Relaxed structures from a DFT study of interstitial Cu at the Ga core of the 30° Shockley partial in GaAs (F-43m)

They can include metastable forms and reference structures, such as a clean host or a free molecule. Learned potentials proposed many of the starting structures, and made any amorphous part.

The defect in the perfect supercell (As288CuGa288, net moment 1 μB), relaxed in r2SCAN:
577
Lattice="20.8284 -19.6372 0 20.8284 19.6372 0 0 0 16.0337" pbc="T T T"
As 20.83 -17.184 0.003
Ga 23.144 -16.367 0.003
As 16.201 -13.909 0.003
As 23.143 -13.912 0.003
Ga 18.515 -13.092 0.003
Ga 25.457 -13.095 0.003
As 11.572 -10.634 0.003
As 18.513 -10.638 0.003
As 25.456 -10.64 0.003
Ga 13.886 -9.817 0.003
Ga 20.827 -9.82 0.004
Ga 27.77 -9.823 0.004
As 13.886 -7.363 0.003
As 20.822 -7.366 0.005
As 27.765 -7.367 0.008
Ga 9.259 -6.545 0.002
Ga 16.2 -6.546 0.003
Ga 23.133 -6.547 0.008
Ga 30.077 -6.539 0.012
As 9.259 -4.091 0.002
As 16.201 -4.092 0.003
As 23.141 -4.093 0.004
As 30.08 -4.087 0.007
As 37.03 -4.105 0.001
Ga 4.63 -3.274 0.002
Ga 11.573 -3.273 0.002
Ga 18.515 -3.275 0.003
Ga 25.455 -3.273 0.007
Ga 32.391 -3.267 0.012
As 4.63 -0.819 0.003
As 11.573 -0.819 0.002
As 18.516 -0.821 0.002
As 25.457 -0.818 0.004
As 32.4 -0.811 0.008
As 39.345 -0.821 0.003
Ga 0.001 -0.002 0.003
Ga 6.944 -0.001 0.003
Ga 13.887 -0.001 0.002
Ga 20.83 -0.001 0.003
Ga 27.77 0.003 0.007
Ga 34.717 0.003 0.004
As 6.945 2.453 0.003
As 13.888 2.453 0.003
As 20.831 2.453 0.003
As 27.772 2.457 0.004
As 34.716 2.457 0.003
Ga 9.259 3.272 0.003
Ga 16.203 3.271 0.002
Ga 23.144 3.272 0.003
Ga 30.083 3.284 0.008
Ga 37.03 3.274 0.003
As 9.261 5.726 0.003
As 16.203 5.723 0.003
As 23.145 5.726 0.003
As 30.085 5.735 0.005
Ga 11.575 6.55 0.003
Ga 18.515 6.546 0.003
Ga 25.458 6.546 0.003
Ga 32.401 6.549 0.004
As 11.585 9.002 0.001
As 18.515 9 0.003
As 25.459 9 0.003
Ga 13.905 9.829 0.029
Ga 20.828 9.817 0.003
Ga 27.772 9.82 0.003
As 13.915 12.252 0.039
As 20.833 12.272 0.003
As 27.774 12.274 0.002
Ga 16.196 13.069 0.029
Ga 23.145 13.09 0.002
As 23.145 15.545 0.003
Ga 18.511 16.359 0.003
Ga 19.672 -16.366 2.006
As 19.672 -13.911 2.007
As 26.616 -13.911 2.006
Ga 15.044 -13.09 2.007
Ga 21.986 -13.093 2.007
As 15.043 -10.636 2.007
As 21.985 -10.639 2.007
As 28.931 -10.638 2.006
Ga 10.415 -9.817 2.007
Ga 17.357 -9.819 2.007
Ga 24.299 -9.821 2.007
As 10.415 -7.363 2.006
As 17.355 -7.365 2.008
As 24.294 -7.366 2.009
As 31.256 -7.362 2.004
Ga 33.588 -6.568 2
Ga 12.729 -6.545 2.006
Ga 19.668 -6.547 2.009
Ga 26.608 -6.548 2.01
As 5.788 -4.091 2.006
As 12.73 -4.091 2.006
As 19.671 -4.093 2.007
As 26.613 -4.093 2.009
As 33.559 -4.104 2.005
Ga 8.102 -3.273 2.006
Ga 15.044 -3.274 2.007
Ga 21.985 -3.274 2.008
Ga 28.926 -3.271 2.012
Ga 35.87 -3.277 1.999
As 1.159 -0.819 2.007
As 8.102 -0.819 2.006
As 15.045 -0.82 2.006
As 21.987 -0.82 2.007
As 28.929 -0.816 2.009
As 35.873 -0.821 2.006
Ga 3.473 -0.001 2.007
Ga 10.416 -0.001 2.006
Ga 17.359 -0.003 2.006
Ga 24.3 0 2.008
Ga 31.242 0.007 2.01
Ga 38.187 -0.002 2.006
As 17.36 2.45 2.006
As 3.473 2.453 2.007
As 10.416 2.453 2.007
As 24.301 2.454 2.008
As 31.242 2.461 2.009
As 38.187 2.454 2.007
Ga 5.787 3.271 2.006
Ga 12.73 3.271 2.007
Ga 19.673 3.271 2.007
Ga 26.614 3.274 2.008
Ga 33.558 3.275 2.007
As 12.733 5.724 2.006
As 19.674 5.725 2.006
As 26.615 5.728 2.008
As 33.558 5.729 2.007
Ga 8.102 6.544 2.005
Ga 15.052 6.532 2.015
Ga 21.988 6.545 2.007
Ga 28.928 6.55 2.009
As 15.056 8.978 2.019
As 21.989 8.998 2.006
As 28.929 9.004 2.007
Ga 10.418 9.821 1.999
Ga 17.363 9.814 2.014
Ga 24.302 9.818 2.007
As 17.383 12.268 2.019
As 24.305 12.273 2.006
Ga 19.687 13.087 2.015
Ga 26.617 13.092 2.006
As 19.675 15.543 2.006
Ga 21.987 16.363 2.007
As 20.83 -17.184 4.011
Ga 23.144 -16.366 4.011
As 16.2 -13.91 4.011
As 23.144 -13.911 4.011
Ga 18.515 -13.092 4.011
Ga 25.458 -13.093 4.01
As 11.572 -10.635 4.011
As 18.514 -10.638 4.011
As 25.458 -10.639 4.011
Ga 13.886 -9.818 4.011
Ga 20.828 -9.82 4.011
Ga 27.773 -9.821 4.009
As 13.884 -7.364 4.011
As 20.826 -7.366 4.012
As 27.773 -7.366 4.01
Ga 9.259 -6.545 4.011
Ga 16.197 -6.546 4.011
Ga 23.139 -6.547 4.012
Ga 30.089 -6.55 4.003
As 9.259 -4.091 4.011
As 16.2 -4.092 4.011
As 23.142 -4.093 4.012
As 30.089 -4.094 4.011
As 37.03 -4.095 4.005
Ga 4.631 -3.273 4.011
Ga 11.573 -3.273 4.011
Ga 18.514 -3.274 4.011
Ga 25.455 -3.273 4.012
Ga 32.404 -3.275 4.003
As 4.631 -0.819 4.011
As 11.573 -0.82 4.011
As 18.516 -0.821 4.011
As 25.457 -0.819 4.012
As 32.401 -0.819 4.01
As 39.344 -0.821 4.01
Ga 0.001 -0.002 4.01
Ga 6.945 -0.001 4.011
Ga 13.887 -0.002 4.011
Ga 20.829 -0.001 4.011
Ga 27.771 0.002 4.012
Ga 34.716 0 4.009
As 6.945 2.454 4.011
As 13.889 2.451 4.01
As 20.83 2.453 4.011
As 27.772 2.456 4.012
As 34.715 2.455 4.011
Ga 9.259 3.272 4.01
Ga 16.206 3.261 4.013
Ga 23.143 3.272 4.011
Ga 30.085 3.277 4.012
Ga 37.03 3.272 4.01
As 9.26 5.726 4.01
As 16.21 5.711 4.014
As 23.145 5.726 4.011
As 30.085 5.731 4.012
Ga 11.575 6.545 4.009
Ga 18.52 6.54 4.013
Ga 25.458 6.546 4.011
Ga 32.4 6.548 4.011
As 11.576 8.999 4.005
As 18.525 8.993 4.014
As 25.459 9 4.011
Ga 13.895 9.811 4.011
Ga 20.836 9.815 4.013
Ga 27.772 9.822 4.011
As 13.896 12.266 4.015
As 20.847 12.27 4.014
As 27.774 12.275 4.01
Ga 16.21 13.085 4.011
Ga 23.155 13.091 4.013
As 23.147 15.545 4.01
Ga 18.516 16.361 4.009
Ga 19.673 -16.366 6.015
As 19.672 -13.911 6.015
As 26.616 -13.911 6.014
Ga 15.043 -13.091 6.015
Ga 21.986 -13.093 6.015
As 15.042 -10.637 6.015
As 21.985 -10.639 6.015
As 28.931 -10.639 6.014
Ga 10.415 -9.816 6.015
Ga 17.356 -9.819 6.014
Ga 24.299 -9.82 6.013
As 10.415 -7.363 6.015
As 17.353 -7.365 6.014
As 24.299 -7.366 6.014
As 31.245 -7.367 6.013
Ga 12.729 -6.545 6.015
Ga 19.666 -6.547 6.013
Ga 26.614 -6.547 6.011
Ga 33.558 -6.547 5.99
As 5.789 -4.091 6.015
As 12.729 -4.091 6.015
As 19.671 -4.093 6.015
As 26.615 -4.093 6.015
As 33.561 -4.093 6.013
Ga 8.102 -3.273 6.015
Ga 15.043 -3.274 6.015
Ga 21.985 -3.273 6.015
Ga 28.928 -3.273 6.011
Ga 35.877 -3.276 6.009
As 1.16 -0.819 6.014
As 8.102 -0.819 6.015
As 15.045 -0.82 6.015
As 21.986 -0.819 6.016
As 28.93 -0.818 6.015
As 35.873 -0.82 6.014
Ga 3.474 -0.001 6.015
Ga 10.416 -0.001 6.015
Ga 17.36 -0.006 6.016
Ga 24.299 0 6.015
Ga 31.244 0.001 6.011
Ga 38.188 -0.001 6.014
As 17.362 2.446 6.017
As 3.473 2.454 6.015
As 10.416 2.453 6.015
As 24.3 2.454 6.016
As 31.243 2.457 6.015
As 38.187 2.454 6.015
Ga 5.788 3.271 6.015
Ga 12.731 3.269 6.014
Ga 19.675 3.269 6.017
Ga 26.614 3.274 6.015
Ga 33.558 3.274 6.013
As 12.732 5.723 6.013
As 19.677 5.722 6.017
As 26.615 5.729 6.016
As 33.557 5.729 6.015
Ga 8.102 6.543 6.014
Ga 15.051 6.531 6.013
Ga 21.99 6.543 6.017
Ga 28.927 6.552 6.013
As 15.054 8.983 6.01
As 21.992 8.997 6.017
As 28.929 9.005 6.014
Ga 10.419 9.814 6.009
Ga 17.366 9.812 6.015
Ga 24.305 9.818 6.016
As 17.377 12.268 6.01
As 24.309 12.272 6.017
Ga 19.687 13.089 6.013
Ga 26.62 13.092 6.016
As 19.676 15.544 6.013
Ga 21.989 16.363 6.014
As 13.928 12.242 7.947
As 20.83 -17.184 8.019
Ga 23.144 -16.366 8.019
As 16.2 -13.909 8.019
As 23.143 -13.912 8.019
Ga 18.514 -13.092 8.018
Ga 25.458 -13.095 8.018
As 11.572 -10.634 8.019
As 18.513 -10.638 8.018
As 25.456 -10.64 8.018
Ga 13.886 -9.817 8.019
Ga 20.826 -9.821 8.018
Ga 27.77 -9.824 8.017
As 13.886 -7.363 8.019
As 20.82 -7.366 8.016
As 27.769 -7.368 8.018
Ga 9.26 -6.545 8.02
Ga 16.199 -6.546 8.019
Ga 23.13 -6.547 8.012
Ga 30.083 -6.545 8.012
As 9.259 -4.091 8.019
As 16.201 -4.092 8.02
As 23.142 -4.092 8.019
As 30.087 -4.092 8.018
As 37.035 -4.093 8.014
Ga 4.631 -3.273 8.019
Ga 11.573 -3.273 8.019
Ga 18.515 -3.275 8.02
Ga 25.456 -3.272 8.017
Ga 32.399 -3.271 8.012
As 4.631 -0.819 8.019
As 11.573 -0.819 8.019
As 18.517 -0.822 8.021
As 25.457 -0.818 8.019
As 32.402 -0.815 8.018
As 39.345 -0.819 8.018
Ga 0.003 -0.001 8.019
Ga 6.945 -0.002 8.019
Ga 13.887 -0.002 8.019
Ga 20.83 -0.002 8.02
Ga 27.77 0.001 8.017
Ga 34.718 0.003 8.017
As 6.944 2.453 8.019
As 13.889 2.451 8.019
As 20.831 2.452 8.021
As 27.772 2.456 8.019
As 34.715 2.457 8.018
Ga 9.259 3.27 8.019
Ga 16.204 3.266 8.02
Ga 23.144 3.272 8.021
Ga 30.082 3.286 8.012
Ga 37.031 3.273 8.018
As 9.259 5.724 8.018
As 16.206 5.718 8.019
As 23.146 5.726 8.021
As 30.084 5.737 8.016
Ga 11.575 6.538 8.018
Ga 18.519 6.541 8.021
Ga 25.459 6.546 8.02
Ga 32.401 6.549 8.018
As 11.576 8.994 8.014
As 18.521 8.996 8.021
As 25.46 9 8.021
Ga 13.899 9.787 8.013
Ga 20.834 9.816 8.02
Ga 27.773 9.82 8.02
As 20.839 12.27 8.019
As 27.775 12.274 8.021
Ga 16.234 13.089 8.013
Ga 23.151 13.09 8.02
As 23.147 15.545 8.019
Ga 18.522 16.363 8.018
Ga 33.646 -6.609 9.947
Ga 19.674 -16.365 10.023
As 19.671 -13.911 10.023
As 26.614 -13.914 10.023
Ga 15.045 -13.088 10.023
Ga 21.985 -13.094 10.022
As 15.043 -10.635 10.023
As 21.982 -10.64 10.022
As 28.925 -10.643 10.022
Ga 10.416 -9.817 10.024
Ga 17.357 -9.818 10.023
Ga 24.296 -9.824 10.02
As 10.416 -7.363 10.024
As 17.356 -7.364 10.023
As 24.278 -7.368 10.015
As 31.244 -7.375 10.025
Ga 12.73 -6.545 10.024
Ga 19.669 -6.547 10.023
Ga 26.582 -6.544 10
As 5.788 -4.091 10.024
As 12.73 -4.091 10.024
As 19.672 -4.093 10.024
As 26.612 -4.091 10.024
As 33.567 -4.09 10.025
Ga 8.102 -3.273 10.024
Ga 15.044 -3.274 10.024
Ga 21.985 -3.274 10.023
Ga 28.927 -3.271 10.017
Ga 35.887 -3.268 10.02
As 1.159 -0.82 10.023
As 8.102 -0.819 10.023
As 15.045 -0.82 10.024
As 21.987 -0.82 10.024
As 28.928 -0.816 10.024
As 35.875 -0.814 10.022
Ga 3.473 -0.002 10.023
Ga 10.416 -0.002 10.023
Ga 17.359 -0.003 10.025
Ga 24.3 0 10.024
Ga 31.23 0.03 10
Ga 38.192 0.001 10.023
As 3.472 2.452 10.023
As 10.416 2.452 10.023
As 17.36 2.451 10.025
As 24.302 2.454 10.025
As 31.239 2.477 10.016
As 38.188 2.456 10.023
Ga 5.787 3.269 10.023
Ga 12.731 3.268 10.023
Ga 19.674 3.271 10.025
Ga 26.615 3.274 10.023
Ga 33.56 3.28 10.021
As 12.732 5.722 10.023
As 19.675 5.725 10.026
As 26.616 5.728 10.024
As 33.558 5.733 10.022
Ga 8.101 6.538 10.023
Ga 15.049 6.536 10.022
Ga 21.988 6.544 10.025
Ga 28.929 6.549 10.023
As 15.051 8.988 10.024
As 21.989 8.998 10.025
As 28.93 9.003 10.024
Ga 10.415 9.801 10.02
Ga 17.363 9.814 10.024
Ga 24.302 9.818 10.025
As 17.37 12.269 10.024
As 24.304 12.272 10.025
Ga 19.682 13.088 10.022
Ga 26.617 13.092 10.024
As 19.677 15.544 10.023
Ga 21.99 16.363 10.023
As 20.828 -17.185 12.028
Ga 23.142 -16.369 12.028
As 16.203 -13.903 12.027
As 23.138 -13.916 12.027
Ga 18.517 -13.089 12.028
Ga 25.452 -13.103 12.028
As 11.573 -10.635 12.028
As 18.515 -10.635 12.028
As 25.444 -10.65 12.027
Ga 13.887 -9.817 12.028
Ga 20.828 -9.819 12.028
Ga 27.759 -9.849 12.029
As 13.886 -7.363 12.028
As 20.825 -7.365 12.028
As 27.678 -7.393 12.019
Ga 9.259 -6.545 12.028
Ga 16.2 -6.546 12.028
Ga 23.137 -6.546 12.028
As 9.259 -4.091 12.028
As 16.201 -4.092 12.028
As 23.141 -4.092 12.028
As 30.085 -4.09 12.036
As 37.038 -4.088 12.024
Ga 4.63 -3.274 12.028
Ga 11.573 -3.273 12.028
Ga 18.515 -3.274 12.028
Ga 25.454 -3.273 12.029
As 4.63 -0.82 12.028
As 11.573 -0.819 12.028
As 18.516 -0.821 12.028
As 25.458 -0.819 12.029
As 39.346 -0.818 12.028
As 32.396 -0.721 12.019
Ga 0.003 -0.002 12.028
Ga 6.944 -0.002 12.028
Ga 13.887 -0.001 12.028
Ga 20.83 -0.001 12.029
Ga 27.771 0.004 12.029
Ga 34.737 0.022 12.03
As 6.944 2.452 12.028
As 13.888 2.453 12.028
As 20.831 2.453 12.029
As 27.772 2.457 12.028
As 34.721 2.471 12.027
Ga 9.258 3.269 12.028
Ga 16.203 3.27 12.029
Ga 23.144 3.272 12.029
Ga 30.084 3.28 12.028
Ga 37.036 3.282 12.028
As 9.257 5.722 12.028
As 16.203 5.724 12.031
As 23.145 5.726 12.029
As 30.086 5.733 12.028
Ga 11.574 6.535 12.028
Ga 18.516 6.544 12.029
Ga 25.458 6.546 12.029
Ga 32.401 6.549 12.028
As 11.572 8.989 12.023
As 18.517 8.998 12.031
As 25.459 9 12.029
Ga 13.886 9.8 12.027
Ga 20.83 9.817 12.029
Ga 27.772 9.82 12.028
As 20.832 12.272 12.031
As 27.774 12.274 12.028
Ga 16.216 13.097 12.027
Ga 23.145 13.09 12.029
As 23.145 15.544 12.028
Ga 18.523 16.364 12.028
Ga 29.97 -6.61 12.06
Ga 32.422 -3.142 12.06
As 13.918 12.25 12.055
Ga 32.587 -5.861 12.354
Ga 19.675 -16.363 14.033
As 19.672 -13.909 14.032
As 26.611 -13.916 14.032
Ga 15.045 -13.089 14.033
Ga 21.986 -13.094 14.033
As 15.044 -10.635 14.032
As 21.983 -10.639 14.033
As 28.925 -10.647 14.034
Ga 10.415 -9.817 14.032
Ga 17.358 -9.818 14.032
Ga 24.296 -9.823 14.034
As 10.416 -7.363 14.032
As 17.356 -7.364 14.032
As 24.283 -7.368 14.037
Ga 12.73 -6.545 14.032
Ga 19.669 -6.547 14.033
As 5.787 -4.091 14.032
As 12.73 -4.091 14.032
As 19.672 -4.093 14.032
As 26.61 -4.092 14.034
Ga 8.101 -3.273 14.032
Ga 15.044 -3.273 14.032
Ga 21.985 -3.274 14.033
Ga 28.921 -3.268 14.042
Ga 35.887 -3.269 14.027
As 1.158 -0.821 14.032
As 8.102 -0.819 14.032
As 15.045 -0.819 14.032
As 21.987 -0.82 14.033
As 28.928 -0.813 14.034
As 35.878 -0.813 14.034
Ga 3.472 -0.003 14.032
Ga 10.416 -0.001 14.032
Ga 17.359 -0.002 14.032
Ga 24.301 0 14.033
Ga 38.191 0.005 14.033
As 3.471 2.451 14.032
As 10.416 2.453 14.032
As 17.36 2.451 14.033
As 24.302 2.454 14.033
As 31.241 2.472 14.037
As 38.189 2.459 14.032
Ga 5.785 3.268 14.032
Ga 12.731 3.272 14.033
Ga 19.673 3.272 14.033
Ga 26.615 3.274 14.034
Ga 33.56 3.279 14.034
As 12.732 5.725 14.034
As 19.673 5.726 14.033
As 26.616 5.728 14.033
As 33.558 5.732 14.033
Ga 8.097 6.537 14.033
Ga 15.046 6.549 14.034
Ga 21.987 6.545 14.033
Ga 28.928 6.55 14.033
As 15.041 9.001 14.041
As 21.988 8.999 14.033
As 28.93 9.003 14.032
Ga 10.416 9.801 14.027
Ga 17.354 9.82 14.031
Ga 24.301 9.818 14.033
As 17.355 12.274 14.042
As 24.303 12.272 14.032
Ga 19.669 13.087 14.034
Ga 26.616 13.092 14.032
As 19.673 15.543 14.034
Ga 21.986 16.362 14.033
As 31.247 -7.386 14.067
Ga 26.591 -6.546 14.051
As 33.578 -4.089 14.067
Ga 31.235 0.023 14.052
Cu 33.663 -6.622 14.207
